Relaxed point defects in HfSnS3 (Pnma)

Each is one defect in a periodic cell, named by the atoms that it adds and removes. Nearby atoms may have rearranged, and its site needn't be the most stable one. Unless it was free, the lattice is the bulk crystal's, which may come from another functional.

One S vacancy (Hf12S35Sn12, charge +2), relaxed in r2SCAN+rVV10:
59
Lattice="9.232 3.694 0 0 11.0821 0 0 0 13.8891" pbc="T T T"
S 3.133 10.258 0.06
S 6.286 11.973 0.096
S 6.195 4.52 0.201
S 6.215 8.403 0.205
Hf 1.362 0.909 0.358
Hf 1.596 4.631 0.721
Hf 1.614 8.344 0.74
S 0.005 2.673 1.518
S 0.01 6.474 1.533
S 9.22 13.919 1.473
Sn 4.638 2.885 1.96
Sn 4.689 9.962 2.328
Sn 4.337 6.42 2.467
S 2.73 4.448 2.919
S 2.714 8.382 2.976
S 7 4.588 3.95
S 6.936 8.367 3.894
S 7.112 12.031 3.983
Sn 8.671 6.491 4.538
Sn 8.765 10.142 4.617
Sn 8.782 13.886 4.694
S 4.424 2.75 5.472
S 4.398 6.469 5.464
S 4.403 10.211 5.451
Hf 5.983 4.613 6.265
Hf 5.976 8.337 6.26
Hf 6.028 12.021 6.265
S 1.56 0.955 6.812
S 1.529 8.316 6.837
S 1.543 4.613 6.852
S 7.534 6.488 6.98
S 7.554 10.148 7.026
S 7.563 13.876 7.057
Hf 3.097 2.793 7.649
Hf 3.051 10.168 7.641
Hf 3.052 6.464 7.656
S 4.668 8.329 8.441
S 4.686 4.645 8.459
S 4.693 11.996 8.455
Sn 0.323 0.957 9.17
Sn 0.341 4.605 9.245
Sn 0.314 8.315 9.236
S 2.062 2.764 9.914
S 2.029 6.472 9.922
S 2.007 10.186 9.898
S 6.779 2.787 10.929
S 6.857 10.119 10.932
S 6.687 6.442 11.066
Sn 5.083 11.958 11.366
Sn 5.019 8.364 11.502
Sn 4.963 4.56 11.588
S 0.027 0.972 12.307
S 0.214 8.322 12.446
S 0.119 4.555 12.488
Hf 7.889 10.182 13.227
Hf 7.78 13.769 13.208
Hf 7.7 6.541 13.34
S 3.052 2.723 13.743
S 3.105 6.469 13.833

One S vacancy (Hf12S35Sn12, charge -2), relaxed in r2SCAN+rVV10:
59
Lattice="9.232 3.694 0 0 11.0821 0 0 0 13.8891" pbc="T T T"
S 6.202 4.577 0.037
S 6.26 8.286 0.133
S 6.287 12.014 0.116
Hf 1.446 4.666 0.636
Hf 1.456 8.314 0.639
Hf 1.376 0.95 0.688
S 9.095 6.534 1.543
S 9.11 10.183 1.529
S 9.121 13.817 1.541
Sn 4.136 2.727 2.317
Sn 4.168 10.226 2.287
Sn 4.258 6.458 2.358
S 2.511 4.629 2.939
S 2.547 8.325 2.924
S 2.365 12.008 2.98
S 7.078 4.615 3.961
S 7.049 8.326 3.969
S 7.076 12.007 3.979
Sn 8.798 6.48 4.499
Sn 8.799 10.157 4.527
Sn 8.81 13.85 4.532
S 4.468 2.768 5.452
S 4.472 6.467 5.451
S 4.467 10.169 5.46
Hf 6.055 4.626 6.278
Hf 6.055 8.328 6.293
Hf 6.055 12.015 6.298
S 1.642 0.905 6.839
S 1.624 4.617 6.891
S 1.633 8.311 6.884
S 7.615 6.471 7
S 7.615 10.167 7.011
S 7.619 13.865 7.008
Hf 3.156 2.76 7.656
Hf 3.16 6.45 7.657
Hf 3.185 10.134 7.68
S 4.761 4.601 8.461
S 4.763 8.295 8.477
S 4.756 12.002 8.478
Sn 0.343 0.943 9.165
Sn 0.356 8.304 9.313
Sn 0.377 4.645 9.363
S 2.084 2.756 9.922
S 2.128 6.477 9.939
S 2.045 10.186 9.918
S 6.922 2.824 10.927
S 6.852 6.421 10.942
S 6.741 10.156 10.955
Sn 5.055 4.606 11.426
Sn 5.073 8.259 11.57
Sn 5.111 12.098 11.557
S 0.138 4.539 12.371
S 0.147 8.302 12.364
Hf 7.858 10.121 13.202
Hf 7.776 6.408 13.274
Hf 7.815 13.841 13.264
S 2.937 10.229 13.733
S 2.931 2.759 13.761
S 3.028 6.485 13.812

One S vacancy (Hf12S35Sn12, charge +1, atomic moments summing to 0.5 μB), loosely relaxed in r2SCAN+rVV10:
59
Lattice="9.232 3.694 0 0 11.0821 0 0 0 13.8891" pbc="T T T"
S 6.258 8.332 0.129
S 6.277 11.978 0.117
S 6.262 4.589 0.158
Hf 1.424 0.908 0.381
Hf 1.58 4.614 0.725
Hf 1.582 8.314 0.727
S 0.009 2.679 1.488
S 9.208 10.15 1.521
S 0 10.231 1.48
Sn 4.288 2.596 2.258
Sn 4.318 6.47 2.405
Sn 4.268 10.33 2.405
S 2.641 4.508 2.963
S 2.605 8.395 2.989
S 7.027 4.608 3.948
S 7.024 8.333 3.922
S 7.077 12.022 3.963
Sn 8.734 6.473 4.57
Sn 8.782 10.159 4.578
Sn 8.772 13.878 4.632
S 4.426 2.754 5.459
S 4.414 6.475 5.455
S 4.418 10.196 5.456
Hf 6.003 4.621 6.244
Hf 6.014 8.324 6.239
Hf 6.036 12.016 6.265
S 1.574 0.941 6.812
S 1.551 4.625 6.85
S 1.549 8.318 6.849
S 7.553 6.477 6.998
S 7.568 10.156 7.01
S 7.571 13.874 7.03
Hf 3.095 2.794 7.64
Hf 3.08 6.47 7.646
Hf 3.076 10.164 7.644
S 4.696 4.632 8.435
S 4.693 8.328 8.425
S 4.697 12.01 8.443
Sn 0.337 0.941 9.182
Sn 0.356 4.624 9.264
Sn 0.349 8.316 9.266
S 2.057 2.766 9.906
S 2.066 6.474 9.926
S 2.041 10.184 9.908
S 6.79 2.775 10.945
S 6.837 10.139 10.927
S 6.767 6.44 10.965
Sn 5.075 8.318 11.515
Sn 5.088 11.971 11.462
Sn 5.041 4.594 11.62
S 0.114 0.929 12.301
S 0.19 8.316 12.45
S 0.174 4.59 12.456
Hf 7.864 10.15 13.225
Hf 7.773 13.797 13.24
Hf 7.75 6.507 13.261
S 3.08 2.739 13.775
S 3.094 6.464 13.827
S 3.103 10.187 13.845

One S vacancy (Hf12S35Sn12, charge -1, atomic moments summing to 0.6 μB), loosely relaxed in r2SCAN+rVV10:
59
Lattice="9.232 3.694 0 0 11.0821 0 0 0 13.8891" pbc="T T T"
S 6.18 4.589 0.066
S 6.259 12.025 0.138
S 6.234 8.3 0.168
Hf 1.356 0.931 0.66
Hf 1.477 4.633 0.671
Hf 1.491 8.305 0.659
S 9.106 6.525 1.548
S 9.122 10.168 1.508
S 9.123 13.795 1.537
Sn 4.14 2.712 2.269
Sn 4.274 6.46 2.311
Sn 4.184 10.227 2.251
S 2.535 4.623 2.948
S 2.568 8.318 2.926
S 2.369 11.999 2.954
S 7.091 4.618 3.961
S 7.061 8.323 3.967
S 7.075 12.012 3.97
Sn 8.82 6.487 4.505
Sn 8.801 10.165 4.53
Sn 8.821 13.85 4.534
S 4.467 2.765 5.461
S 4.47 6.468 5.464
S 4.469 10.167 5.475
Hf 6.063 4.616 6.249
Hf 6.065 8.319 6.272
Hf 6.069 12.006 6.273
S 1.608 0.926 6.825
S 1.594 4.627 6.879
S 1.6 8.315 6.871
S 7.602 6.461 7.015
S 7.613 10.161 7.022
S 7.61 13.861 7.024
Hf 3.13 2.786 7.638
Hf 3.133 6.471 7.635
Hf 3.142 10.156 7.653
S 4.739 4.62 8.436
S 4.731 12.02 8.45
S 4.734 8.318 8.453
Sn 0.355 0.933 9.167
Sn 0.393 8.303 9.332
Sn 0.397 4.63 9.363
S 2.085 2.748 9.92
S 2.138 6.469 9.938
S 2.074 10.188 9.924
S 6.897 2.819 10.925
S 6.762 10.142 10.937
S 6.833 6.426 10.954
Sn 5.09 4.591 11.5
Sn 5.092 8.27 11.614
Sn 5.142 12.059 11.583
S 0.14 4.559 12.408
S 0.154 8.333 12.4
Hf 7.815 10.151 13.223
Hf 7.763 6.446 13.299
Hf 7.793 13.862 13.281
S 2.934 2.738 13.729
S 2.954 10.206 13.723
S 3.036 6.461 13.786

One Hf vacancy (Hf11S36Sn12, charge -4), loosely relaxed in r2SCAN+rVV10:
59
Lattice="9.232 3.694 0 0 11.0821 0 0 0 13.8891" pbc="T T T"
S 6.266 8.269 0.149
S 6.301 4.658 0.175
S 6.227 12.01 0.171
Hf 1.524 8.416 0.649
Hf 1.531 4.525 0.657
S 9.133 10.163 1.436
S 9.112 6.532 1.463
S 9.067 13.776 1.465
Sn 4.2 6.487 2.233
Sn 4.076 2.677 2.253
Sn 4.071 10.273 2.26
S 2.498 4.643 2.956
S 2.481 8.313 2.953
S 2.452 12.015 3.01
S 7.062 4.632 3.898
S 7.039 8.313 3.931
S 7.011 11.997 3.914
Sn 8.843 13.859 4.146
Sn 8.867 6.466 4.184
Sn 8.764 10.173 4.364
S 4.52 2.791 5.476
S 4.517 6.452 5.471
S 4.52 10.14 5.473
Hf 6.167 4.61 6.299
Hf 6.129 8.297 6.291
Hf 6.11 12.021 6.273
S 1.659 0.923 6.857
S 1.641 4.624 6.896
S 1.64 8.304 6.887
S 7.667 6.471 6.982
S 7.665 10.165 6.976
S 7.657 13.836 6.981
Hf 3.162 2.738 7.592
Hf 3.21 6.466 7.622
Hf 3.164 10.192 7.584
S 4.783 4.609 8.431
S 4.778 8.319 8.436
S 4.776 12.006 8.432
Sn 0.438 4.6 9.377
Sn 0.457 8.318 9.365
Sn 0.343 0.902 9.704
S 2.167 6.461 9.936
S 2.184 10.142 9.946
S 2.16 2.771 9.953
S 6.548 2.743 11.039
S 6.73 6.484 10.982
S 6.542 10.177 11.029
Sn 4.954 4.654 11.778
Sn 4.91 8.285 11.782
Sn 4.795 12.01 11.864
S 0.157 0.882 12.366
S 0.128 4.663 12.371
S 0.087 8.307 12.374
Hf 7.882 6.423 13.194
Hf 7.704 10.153 13.234
Hf 7.799 13.885 13.225
S 3.135 2.947 13.691
S 3.114 10.018 13.691
S 2.992 6.48 13.767

One Hf vacancy (Hf11S36Sn12, charge -3, atomic moments summing to 0.7 μB), relaxed in r2SCAN+rVV10:
59
Lattice="9.232 3.694 0 0 11.0821 0 0 0 13.8891" pbc="T T T"
S 6.294 4.653 0.194
S 6.261 8.275 0.182
S 6.213 12.014 0.208
Hf 1.477 8.393 0.643
Hf 1.501 4.528 0.653
S 9.139 6.504 1.473
S 9.14 10.162 1.474
S 9.099 13.793 1.482
Sn 4.119 2.745 2.144
Sn 4.066 10.235 2.128
Sn 4.247 6.47 2.234
S 2.534 4.628 2.943
S 2.547 8.329 2.931
S 2.605 12.028 2.965
S 7.045 4.623 3.902
S 7.046 8.328 3.921
S 7.019 11.987 3.913
Sn 8.828 6.469 4.206
Sn 8.805 13.851 4.203
Sn 8.775 10.171 4.431
S 4.515 2.788 5.479
S 4.511 6.452 5.474
S 4.521 10.142 5.479
Hf 6.149 4.607 6.308
Hf 6.117 8.289 6.298
Hf 6.099 12.024 6.283
S 1.644 0.925 6.854
S 1.635 4.621 6.87
S 1.638 8.304 6.868
S 7.668 6.464 6.976
S 7.658 10.162 6.987
S 7.661 13.84 6.98
Hf 3.155 2.738 7.602
Hf 3.199 6.462 7.634
Hf 3.155 10.196 7.595
S 4.773 4.608 8.437
S 4.769 8.319 8.435
S 4.773 12.006 8.438
Sn 0.438 4.596 9.316
Sn 0.445 8.323 9.307
Sn 0.344 0.908 9.651
S 2.14 6.464 9.933
S 2.161 10.145 9.948
S 2.148 2.771 9.955
S 6.71 6.491 11.003
S 6.561 2.742 11.059
S 6.556 10.176 11.057
Sn 4.953 4.65 11.788
Sn 4.905 8.285 11.804
Sn 4.805 12.014 11.866
S 0.141 0.892 12.365
S 0.112 4.666 12.382
S 0.079 8.304 12.385
Hf 7.882 6.424 13.203
Hf 7.82 13.905 13.238
Hf 7.711 10.153 13.251
S 3.113 2.93 13.686
S 3.096 10.021 13.684
S 2.994 6.475 13.786

One Sn vacancy (Hf12S36Sn11, charge -2), loosely relaxed in r2SCAN+rVV10:
59
Lattice="9.232 3.694 0 0 11.0821 0 0 0 13.8891" pbc="T T T"
S 6.158 8.299 0.042
S 6.146 4.624 0.05
S 6.154 12.017 0.056
Hf 1.379 0.92 0.638
Hf 1.403 4.604 0.667
Hf 1.407 8.317 0.669
S 9.035 6.471 1.463
S 9.041 10.157 1.467
S 9.035 13.845 1.469
Sn 4.134 2.77 2.415
Sn 4.147 6.469 2.363
Sn 4.135 10.17 2.43
S 2.424 4.627 2.987
S 2.424 8.302 2.993
S 2.401 12.009 2.977
S 7.264 4.617 4.02
S 7.207 8.28 3.992
S 7.197 12.013 3.981
Sn 8.875 10.151 4.648
Sn 8.953 6.463 4.757
Sn 8.934 13.835 4.752
S 4.553 2.785 5.448
S 4.542 10.143 5.448
S 4.544 6.448 5.453
Hf 6.113 12.004 6.23
Hf 6.157 4.604 6.262
Hf 6.147 8.316 6.252
S 1.716 0.92 6.709
S 1.646 4.613 6.859
S 1.647 8.309 6.866
S 7.667 10.159 7.039
S 7.671 6.463 7.076
S 7.663 13.834 7.08
Hf 3.088 2.715 7.683
Hf 3.187 6.463 7.651
Hf 3.088 10.213 7.69
S 4.786 4.609 8.404
S 4.787 8.315 8.398
S 4.797 12.003 8.413
Sn 0.534 4.48 9.353
Sn 0.54 8.434 9.361
S 2.232 2.728 9.929
S 2.201 6.458 9.919
S 2.247 10.184 9.944
S 6.744 6.46 10.848
S 6.714 2.765 10.875
S 6.716 10.161 10.88
Sn 4.975 4.613 11.373
Sn 4.968 8.303 11.361
Sn 4.959 12.007 11.409
S 0.074 0.917 12.383
S 0.073 4.63 12.404
S 0.069 8.312 12.41
Hf 7.697 6.448 13.17
Hf 7.665 10.162 13.201
Hf 7.693 13.88 13.186
S 2.951 2.768 13.819
S 2.949 6.464 13.812
S 2.953 10.16 13.827

One Sn vacancy (Hf12S36Sn11, charge -1, atomic moments summing to 0.7 μB), loosely relaxed in r2SCAN+rVV10:
59
Lattice="9.232 3.694 0 0 11.0821 0 0 0 13.8891" pbc="T T T"
S 6.127 4.622 0.012
S 6.146 8.306 0.027
S 6.145 12.019 0.031
Hf 1.355 0.923 0.647
Hf 1.39 4.609 0.667
Hf 1.388 8.316 0.668
S 9.016 6.479 1.462
S 9.023 10.156 1.466
S 9.014 13.842 1.468
Sn 4.136 6.471 2.349
Sn 4.125 2.769 2.379
Sn 4.126 10.172 2.398
S 2.417 4.624 2.979
S 2.415 8.307 2.983
S 2.395 12.012 2.972
S 7.291 4.614 4.041
S 7.221 8.28 4.007
S 7.24 12.016 4.009
Sn 8.886 10.143 4.676
Sn 8.951 6.472 4.786
Sn 8.957 13.84 4.781
S 4.586 2.772 5.458
S 4.562 6.442 5.452
S 4.57 10.149 5.454
Hf 6.178 4.601 6.283
Hf 6.153 8.309 6.269
Hf 6.143 11.998 6.259
S 1.691 0.931 6.749
S 1.647 8.314 6.839
S 1.646 4.602 6.852
S 7.684 6.462 7.108
S 7.679 10.144 7.08
S 7.682 13.838 7.114
Hf 3.181 6.462 7.609
Hf 3.126 2.726 7.656
Hf 3.109 10.195 7.674
S 4.776 4.625 8.404
S 4.77 8.299 8.405
S 4.796 11.995 8.422
Sn 0.535 8.439 9.346
Sn 0.558 4.449 9.368
S 2.275 2.724 9.936
S 2.159 6.45 9.905
S 2.231 10.196 9.925
S 6.72 6.473 10.844
S 6.696 2.765 10.864
S 6.705 10.161 10.868
Sn 4.974 4.618 11.365
Sn 4.969 8.312 11.392
Sn 4.962 12.006 11.414
S 0.068 0.925 12.37
S 0.067 4.628 12.386
S 0.063 8.311 12.389
Hf 7.698 6.449 13.17
Hf 7.672 10.165 13.202
Hf 7.702 13.882 13.182
S 2.934 2.769 13.813
S 2.937 6.469 13.807
S 2.935 10.163 13.826

One interstitial S atom (Hf12S37Sn12, charge -2), relaxed in r2SCAN+rVV10:
61
Lattice="9.232 3.694 0 0 11.0821 0 0 0 13.8891" pbc="T T T"
S 6.279 4.696 0.096
S 6.313 8.245 0.079
Hf 1.737 4.604 0.448
Hf 1.74 0.957 0.484
Hf 1.137 8.318 0.929
S 0.113 2.78 1.33
S 7.883 11.985 1.364
S 0.076 10.598 1.536
S 0.121 6.035 1.554
Sn 4.556 2.747 2.101
Sn 4.212 6.559 2.199
Sn 4.217 10.068 2.169
S 2.791 4.513 2.772
S 2.769 12.084 2.795
S 2.43 8.326 3.053
S 7.03 4.623 3.962
S 7.068 8.332 3.975
S 7.08 12.007 4.156
Sn 8.765 6.468 4.53
Sn 8.783 13.902 4.648
Sn 8.808 10.138 4.695
S 4.463 2.761 5.464
S 4.43 6.469 5.464
S 4.462 10.173 5.475
Hf 6.016 4.623 6.277
Hf 6.02 8.308 6.272
Hf 6.053 12.016 6.381
S 1.539 4.632 6.826
S 1.536 0.923 6.851
S 1.518 8.302 6.872
S 7.596 6.466 6.996
S 7.573 10.126 7.114
S 7.575 13.898 7.103
Hf 3.052 2.781 7.576
Hf 3.066 6.476 7.612
Hf 3.044 10.148 7.578
S 4.664 4.619 8.43
S 4.672 8.316 8.427
S 4.624 12.018 8.421
Sn 0.326 4.632 9.374
Sn 0.362 0.897 9.481
Sn 0.358 8.326 9.522
S 2.083 2.792 9.907
S 2.091 6.461 9.929
S 2.148 10.148 9.936
S 6.898 6.461 10.86
S 6.823 10.16 10.94
S 6.723 2.749 10.992
Sn 4.913 11.945 11.211
Sn 5.123 4.654 11.54
Sn 5.164 8.303 11.524
S 0.154 4.702 12.333
S 0.139 0.818 12.361
S 0.124 8.326 12.414
Hf 7.922 6.467 13.164
Hf 7.745 10.245 13.437
Hf 7.69 13.711 13.448
S 3.27 2.785 13.562
S 5.82 11.92 13.571
S 2.965 9.987 13.749
S 2.995 6.643 13.757

One interstitial S atom (Hf12S37Sn12, charge -1, atomic moments summing to 0.7 μB), loosely relaxed in r2SCAN+rVV10:
61
Lattice="9.232 3.694 0 0 11.0821 0 0 0 13.8891" pbc="T T T"
S 6.246 4.662 0.088
S 6.284 8.268 0.08
Hf 1.689 0.946 0.53
Hf 1.696 4.591 0.501
Hf 1.108 8.315 0.902
S 7.639 11.967 1.268
S 0.052 2.774 1.357
S 0.018 10.534 1.54
S 0.068 6.087 1.556
Sn 4.483 2.743 2.146
Sn 4.186 6.561 2.233
Sn 4.163 10.064 2.218
S 2.744 4.522 2.818
S 2.698 12.072 2.841
S 2.382 8.316 3.05
S 7.06 4.615 3.974
S 7.085 8.349 3.986
S 7.239 12.015 4.159
Sn 8.776 6.477 4.528
Sn 8.867 13.948 4.723
Sn 8.881 10.099 4.754
S 4.488 2.748 5.475
S 4.446 6.476 5.468
S 4.486 10.194 5.481
Hf 6.041 4.631 6.267
Hf 6.047 8.311 6.27
Hf 6.105 12.019 6.32
S 1.56 4.637 6.845
S 1.574 0.936 6.868
S 1.535 8.307 6.868
S 7.606 6.47 6.998
S 7.592 10.125 7.13
S 7.592 13.909 7.116
Hf 3.068 2.811 7.586
Hf 3.101 6.475 7.627
Hf 3.063 10.138 7.583
S 4.689 4.63 8.432
S 4.687 8.322 8.43
S 4.679 12.019 8.409
Sn 0.36 4.616 9.403
Sn 0.385 0.924 9.462
Sn 0.383 8.338 9.455
S 2.142 2.779 9.927
S 2.099 6.471 9.931
S 2.159 10.171 9.933
S 6.792 2.802 10.915
S 6.819 6.46 10.879
S 6.876 10.095 10.879
Sn 5.125 11.946 11.047
Sn 5.077 4.634 11.533
Sn 5.108 8.305 11.547
S 0.147 4.667 12.349
S 0.122 0.839 12.371
S 0.114 8.318 12.401
Hf 7.869 6.457 13.177
Hf 7.743 10.216 13.365
Hf 7.688 13.737 13.376
S 5.804 11.937 13.499
S 3.219 2.77 13.604
S 2.969 6.624 13.779
S 2.925 9.983 13.777

One interstitial Hf atom (Hf13S36Sn12, charge +4), loosely relaxed in r2SCAN+rVV10:
61
Lattice="9.232 3.694 0 0 11.0821 0 0 0 13.8891" pbc="T T T"
S 3.094 2.812 0.032
S 6.352 4.462 0.245
S 6.217 8.318 0.168
S 6.353 12.157 0.234
Hf 1.582 0.995 0.628
Hf 1.645 8.235 0.631
Hf 1.464 4.61 0.695
S 9.142 6.432 1.506
S 9.17 10.197 1.504
S 9.201 13.832 1.458
Hf 6.867 2.775 2.132
Sn 4.263 10.169 2.389
Sn 4.241 6.43 2.484
Sn 3.894 2.778 2.713
S 2.546 8.319 2.966
S 2.392 11.922 3.036
S 2.352 4.672 3.093
S 7.14 8.319 3.919
S 7.135 12.13 3.945
S 7.174 4.494 3.955
Sn 8.893 10.148 4.448
Sn 8.905 6.517 4.49
Sn 9.171 13.844 5.061
S 4.513 6.45 5.445
S 4.476 2.769 5.485
S 4.504 10.174 5.458
Hf 6.126 8.321 6.238
Hf 6.058 4.638 6.321
Hf 6.048 11.976 6.327
S 1.593 0.885 6.839
S 1.576 4.637 6.807
S 1.603 8.329 6.835
S 7.662 6.442 6.94
S 7.666 10.191 6.93
S 7.587 13.851 7.117
Hf 3.044 2.788 7.63
Hf 3.129 6.486 7.628
Hf 3.167 10.122 7.674
S 4.716 4.611 8.438
S 4.771 8.294 8.411
S 4.726 12.036 8.451
Sn 0.343 4.636 9.207
Sn 0.373 0.913 9.266
Sn 0.41 8.296 9.29
S 2.067 2.795 9.898
S 2.119 6.434 9.892
S 2.127 10.163 9.929
S 6.736 2.766 10.807
S 6.676 6.424 11.015
S 6.681 10.183 11.009
Sn 4.923 4.574 11.382
Sn 4.927 12.024 11.359
Sn 4.965 8.305 11.627
S 0.185 0.988 12.4
S 0.094 4.616 12.449
S 0.197 8.251 12.402
Hf 7.922 13.845 12.919
Hf 7.747 6.492 13.264
Hf 7.762 10.134 13.261
S 3.094 6.386 13.827
S 3.063 10.18 13.801

One interstitial Hf atom (Hf13S36Sn12, charge +3, atomic moments summing to 0.7 μB), loosely relaxed in r2SCAN+rVV10:
61
Lattice="9.232 3.694 0 0 11.0821 0 0 0 13.8891" pbc="T T T"
S 3.086 2.814 0.013
S 6.307 4.53 0.238
S 6.229 8.318 0.174
S 6.31 12.097 0.25
Hf 1.573 0.986 0.615
Hf 1.625 8.249 0.627
Hf 1.465 4.611 0.678
S 9.143 6.432 1.503
S 0.007 10.142 1.486
S 9.167 10.194 1.508
Hf 6.833 2.768 2.059
Sn 4.251 6.426 2.443
Sn 4.265 10.163 2.363
Sn 3.906 2.777 2.691
S 2.564 8.306 2.958
S 2.409 11.929 3.024
S 2.368 4.673 3.072
S 7.157 4.489 3.946
S 7.117 8.318 3.912
S 7.146 12.135 3.95
Sn 8.883 10.142 4.449
Sn 8.878 6.502 4.456
Sn 9.111 13.847 5.019
S 4.505 6.448 5.448
S 4.475 2.764 5.482
S 4.5 10.175 5.464
Hf 6.117 8.316 6.238
Hf 6.063 4.638 6.308
Hf 6.063 11.975 6.314
S 1.579 4.636 6.81
S 1.59 8.328 6.849
S 1.587 0.888 6.854
S 7.66 6.442 6.936
S 7.663 10.182 6.938
S 7.586 13.851 7.122
Hf 3.049 2.783 7.627
Hf 3.12 6.487 7.625
Hf 3.154 10.123 7.668
S 4.718 4.609 8.432
S 4.765 8.296 8.408
S 4.729 12.035 8.447
Sn 0.362 4.634 9.222
Sn 0.389 0.907 9.316
Sn 0.418 8.306 9.347
S 2.084 2.797 9.905
S 2.128 6.435 9.902
S 2.149 10.163 9.947
S 6.763 2.767 10.87
S 6.689 6.442 11
S 6.692 10.172 11.002
Sn 4.963 12.041 11.338
Sn 4.963 4.563 11.368
Sn 4.977 8.309 11.649
S 0.182 0.981 12.39
S 0.094 4.62 12.444
S 0.186 8.26 12.394
Hf 7.912 13.857 13.088
Hf 7.743 6.475 13.255
Hf 7.763 10.153 13.259
S 3.086 6.394 13.817
S 3.069 10.176 13.793

One interstitial Sn atom (Hf12S36Sn13, charge +4), loosely relaxed in r2SCAN+rVV10:
61
Lattice="9.232 3.694 0 0 11.0821 0 0 0 13.8891" pbc="T T T"
S 6.216 4.488 0.075
S 6.136 8.325 0.108
S 6.225 12.117 0.082
S 3.048 2.774 0.195
Hf 1.385 0.963 0.649
Hf 1.34 4.625 0.655
Hf 1.482 8.235 0.666
S 8.988 13.84 1.449
S 9.01 6.45 1.493
S 9.048 10.166 1.501
Sn 6.507 2.787 2.165
Sn 4.18 6.442 2.414
Sn 4.174 10.163 2.355
Sn 3.664 2.749 2.795
S 2.487 8.306 2.97
S 2.273 4.711 3.095
S 2.269 11.868 3.095
S 7.118 8.335 3.945
S 7.154 4.564 3.979
S 7.11 12.072 3.973
Sn 8.873 6.549 4.594
Sn 8.879 10.134 4.595
Sn 8.99 13.846 4.963
S 4.405 2.783 5.398
S 4.436 6.464 5.422
S 4.426 10.172 5.429
Hf 6.035 8.324 6.21
Hf 6.004 4.654 6.271
Hf 5.991 11.976 6.275
S 1.504 0.901 6.789
S 1.485 4.647 6.76
S 1.519 8.335 6.806
S 7.574 6.456 6.977
S 7.571 10.193 6.976
S 7.499 13.858 7.099
Hf 2.942 2.786 7.618
Hf 3.046 6.5 7.604
Hf 3.067 10.139 7.639
S 4.624 4.601 8.385
S 4.673 8.309 8.394
S 4.631 12.06 8.394
Sn 0.278 0.915 9.205
Sn 0.261 4.661 9.177
Sn 0.339 8.308 9.268
S 1.971 2.8 9.858
S 2.044 6.44 9.867
S 2.039 10.185 9.896
S 6.734 2.762 10.735
S 6.625 6.441 10.947
S 6.642 10.158 10.932
Sn 4.904 4.554 11.301
Sn 4.92 12.035 11.327
Sn 4.897 8.305 11.546
S 0.128 0.995 12.375
S 0.044 4.604 12.415
S 0.132 8.25 12.372
Hf 7.837 13.842 12.905
Hf 7.654 6.484 13.23
Hf 7.686 10.151 13.202
S 2.967 6.406 13.828
S 2.896 10.179 13.829

One interstitial Sn atom (Hf12S36Sn13, charge +2), loosely relaxed in r2SCAN+rVV10:
61
Lattice="9.232 3.694 0 0 11.0821 0 0 0 13.8891" pbc="T T T"
S 6.222 4.538 0.012
S 2.946 2.844 0.079
S 6.142 8.332 0.096
Hf 1.404 0.986 0.622
Hf 1.487 8.276 0.601
Hf 1.281 4.641 0.672
S 9.081 13.832 1.341
S 9.007 10.26 1.44
S 8.976 6.448 1.453
Sn 6.604 2.716 2.275
Sn 4.157 10.239 2.325
Sn 4.091 6.391 2.443
Sn 3.629 2.864 2.73
S 2.497 8.351 2.935
S 2.213 11.895 3.034
S 2.066 4.787 3.114
S 7.303 8.315 4.011
S 7.376 4.564 4.112
S 7.384 12.007 4.123
Sn 9.037 6.515 4.725
Sn 9.083 10.092 4.719
Sn 9.178 13.825 5.005
S 4.624 2.739 5.486
S 4.608 6.427 5.456
S 4.606 10.163 5.464
Hf 6.198 8.303 6.242
Hf 6.193 4.615 6.344
Hf 6.204 11.953 6.356
S 1.692 0.906 6.83
S 1.671 4.606 6.83
S 1.698 8.291 6.839
S 7.722 6.457 7.088
S 7.726 10.125 7.099
S 7.697 13.834 7.19
Hf 3.19 2.767 7.628
Hf 3.231 6.461 7.628
Hf 3.234 10.125 7.634
S 4.796 4.6 8.442
S 4.818 8.291 8.418
S 4.792 12 8.448
Sn 0.467 0.91 9.282
Sn 0.46 4.605 9.28
Sn 0.482 8.282 9.319
S 2.188 2.764 9.902
S 2.211 6.431 9.904
S 2.197 10.15 9.912
S 6.748 2.786 10.724
S 6.64 6.469 10.894
S 6.671 10.146 10.87
Sn 4.962 4.576 11.447
Sn 4.981 12.027 11.365
Sn 4.932 8.323 11.536
S 0.121 1.005 12.321
S 0.145 8.268 12.311
S 0.045 4.627 12.372
Hf 7.821 13.861 12.91
Hf 7.655 6.494 13.17
Hf 7.679 10.159 13.164
S 2.967 6.395 13.839
S 2.969 10.213 13.794
S 6.209 12.09 13.848

One interstitial Sn atom (Hf12S36Sn13, charge +3, atomic moments summing to 0.7 μB), relaxed in r2SCAN+rVV10:
61
Lattice="9.232 3.694 0 0 11.0821 0 0 0 13.8891" pbc="T T T"
S 6.205 4.515 0.005
S 6.12 8.323 0.095
S 2.991 2.8 0.152
Hf 1.375 0.973 0.634
Hf 1.467 8.248 0.638
Hf 1.304 4.619 0.664
S 9.014 13.831 1.388
S 8.968 6.447 1.472
S 9.011 10.198 1.472
Sn 6.502 2.768 2.174
Sn 4.121 6.404 2.416
Sn 4.15 10.196 2.35
Sn 3.599 2.779 2.8
S 2.483 8.317 2.95
S 2.152 4.739 3.108
S 2.201 11.859 3.07
S 7.102 8.331 3.946
S 7.193 4.568 4.038
S 7.165 12.058 4.04
Sn 8.862 6.547 4.605
Sn 8.882 10.119 4.598
Sn 9.012 13.845 4.975
S 4.438 2.773 5.445
S 4.452 6.448 5.433
S 4.444 10.184 5.44
Hf 6.037 8.323 6.216
Hf 6.031 4.648 6.305
Hf 6.027 11.972 6.313
S 1.532 0.914 6.807
S 1.519 4.635 6.793
S 1.54 8.323 6.813
S 7.58 6.473 7.007
S 7.583 10.165 7.009
S 7.53 13.854 7.136
Hf 2.997 2.787 7.627
Hf 3.07 6.491 7.614
Hf 3.084 10.14 7.633
S 4.649 4.613 8.412
S 4.682 8.311 8.397
S 4.648 12.038 8.419
Sn 0.3 0.927 9.228
Sn 0.288 4.641 9.204
Sn 0.342 8.302 9.275
S 2.009 2.793 9.875
S 2.057 6.442 9.875
S 2.044 10.178 9.89
S 6.731 2.767 10.708
S 6.619 6.46 10.905
S 6.637 10.143 10.894
Sn 4.939 12.03 11.344
Sn 4.926 4.56 11.356
Sn 4.894 8.307 11.544
S 0.114 0.999 12.345
S 0.127 8.247 12.341
S 0.038 4.611 12.394
Hf 7.821 13.846 12.887
Hf 7.641 6.489 13.188
Hf 7.671 10.147 13.175
S 2.951 6.391 13.826
S 2.91 10.191 13.817
S 6.205 12.095 13.883
